Relaxed surfaces of ScSe2MgNaTe (R3m)

Miller indices refer to the conventional cell with roughly a = 4.1 Å, c = 32.2 Å. A slab's termination, or an adsorbate's site, needn't be the most stable one. Unless it was free, the lattice is the bulk crystal's, which may come from another functional.

A (01-15) slab (5 Mg, 5 Na, 5 Sc, 10 Se and 5 Te atoms), relaxed in r2SCAN with the first 8 atoms held:
30
Lattice="4.1004 0 0 2.0502 12.2631 0 0 0 28.5777" pbc="T T F"
Mg 2.05 11.141 11.797
Se 4.1 7.182 13.67
Sc 2.05 5.405 14.042
Na 2.05 0.874 14.249
Te 4.1 3.321 14.246
Se 2.05 10.893 14.363
Mg 4.1 9.427 14.907
Se 2.05 5.468 16.78
Se 4.1 10.465 7.636
Na 2.05 4.118 7.904
Te 4.1 6.754 7.996
Se 4.1 2.053 8.122
Sc 2.05 8.919 8.16
Mg 2.05 0.613 8.57
Se 2.05 8.788 10.79
Na 4.1 2.459 10.923
Sc 4.1 7.002 10.863
Te 2.05 4.934 11.208
Se 2.05 0.308 11.302
Sc 4.1 3.688 17.033
Te 2.05 1.557 17.247
Na 2.05 11.417 17.354
Se 4.1 9.209 17.517
Mg 2.05 7.761 17.928
Se 4.1 3.578 19.931
Sc 2.05 1.745 19.996
Mg 4.1 6.008 20.371
Se 2.05 7.435 20.547
Na 4.1 9.817 20.454
Te 2.05 12.17 20.753

A (11-20) slab (5 Mg, 5 Na, 5 Sc, 10 Se and 5 Te atoms), relaxed in r2SCAN:
30
Lattice="7.1021 0 0 2.3674 10.7404 0 0 0 23.1008" pbc="T T F"
Te 4.657 9.205 7.197
Se 4.997 1.293 7.418
Se 2.301 4.945 7.379
Na 7.124 6.867 7.41
Sc 0.108 0.02 7.877
Mg 4.35 3.666 7.877
Na 3.586 6.919 9.225
Mg 1.182 4.065 9.44
Sc 5.97 10.71 9.379
Se 5.871 4.979 9.456
Te 8.274 8.934 9.534
Se 1.309 1.457 9.642
Se 4.766 1.363 11.55
Mg 4.704 3.962 11.55
Se 2.347 4.996 11.55
Na 7.035 6.798 11.55
Te 4.773 9.021 11.55
Sc 2.414 10.737 11.55
Se 1.309 1.457 13.459
Se 5.871 4.979 13.645
Te 8.274 8.934 13.567
Mg 1.182 4.065 13.66
Sc 5.97 10.71 13.721
Na 3.586 6.919 13.876
Sc 0.108 0.02 15.224
Mg 4.35 3.666 15.224
Se 4.997 1.293 15.683
Se 2.301 4.945 15.722
Na 7.124 6.867 15.691
Te 4.657 9.205 15.904

A (01-18) slab (5 Mg, 5 Na, 5 Sc, 10 Se and 5 Te atoms), relaxed in r2SCAN with the first 10 atoms held:
30
Lattice="4.1004 0 0 0 14.3188 0 0 0 26.7356" pbc="T T F"
Sc 0 9.847 11.272
Se 2.05 11.663 11.295
Se 0 0.816 12.777
Mg 2.05 13.586 12.99
Na 2.05 3.031 13.153
Te 0 5.421 13.681
Sc 2.05 7.499 13.935
Se 0 9.315 13.958
Se 2.05 12.786 15.441
Mg 0 11.238 15.654
Se 0 5.64 7.44
Na 2.05 7.843 7.763
Mg 2.05 4.354 7.949
Te 0 10.235 8.26
Se 0 13.954 8.514
Sc 2.05 12.279 8.773
Se 2.05 3.076 10.112
Mg 0 1.484 10.261
Na 0 5.369 10.515
Te 2.05 7.799 11.004
Na 0 0.641 15.997
Te 2.05 3.035 16.181
Se 2.05 6.917 16.619
Sc 0 5.072 16.663
Mg 2.05 9.05 17.861
Se 0 10.459 18.156
Na 2.05 12.845 18.589
Sc 2.05 2.755 18.966
Se 0 4.516 19.21
Te 0 0.728 19.278

A (0001) slab (2 Mg, 2 Na, 2 Sc, 4 Se and 2 Te atoms), relaxed in r2SCAN with the first 4 atoms held:
12
Lattice="4.1004 0 0 0 7.1021 0 0 0 25.6404" pbc="T T F"
Sc 0 2.367 11.319
Sc 2.05 5.918 11.319
Se 0 0 12.696
Se 2.05 3.551 12.696
Na 0 7.059 7.958
Te 2.05 1.244 9.58
Te 0 4.68 9.599
Mg 2.05 3.619 15.248
Mg 0 7.047 15.281
Se 2.05 1.2 16.25
Se 0 4.73 16.297
Na 0 2.366 17.722
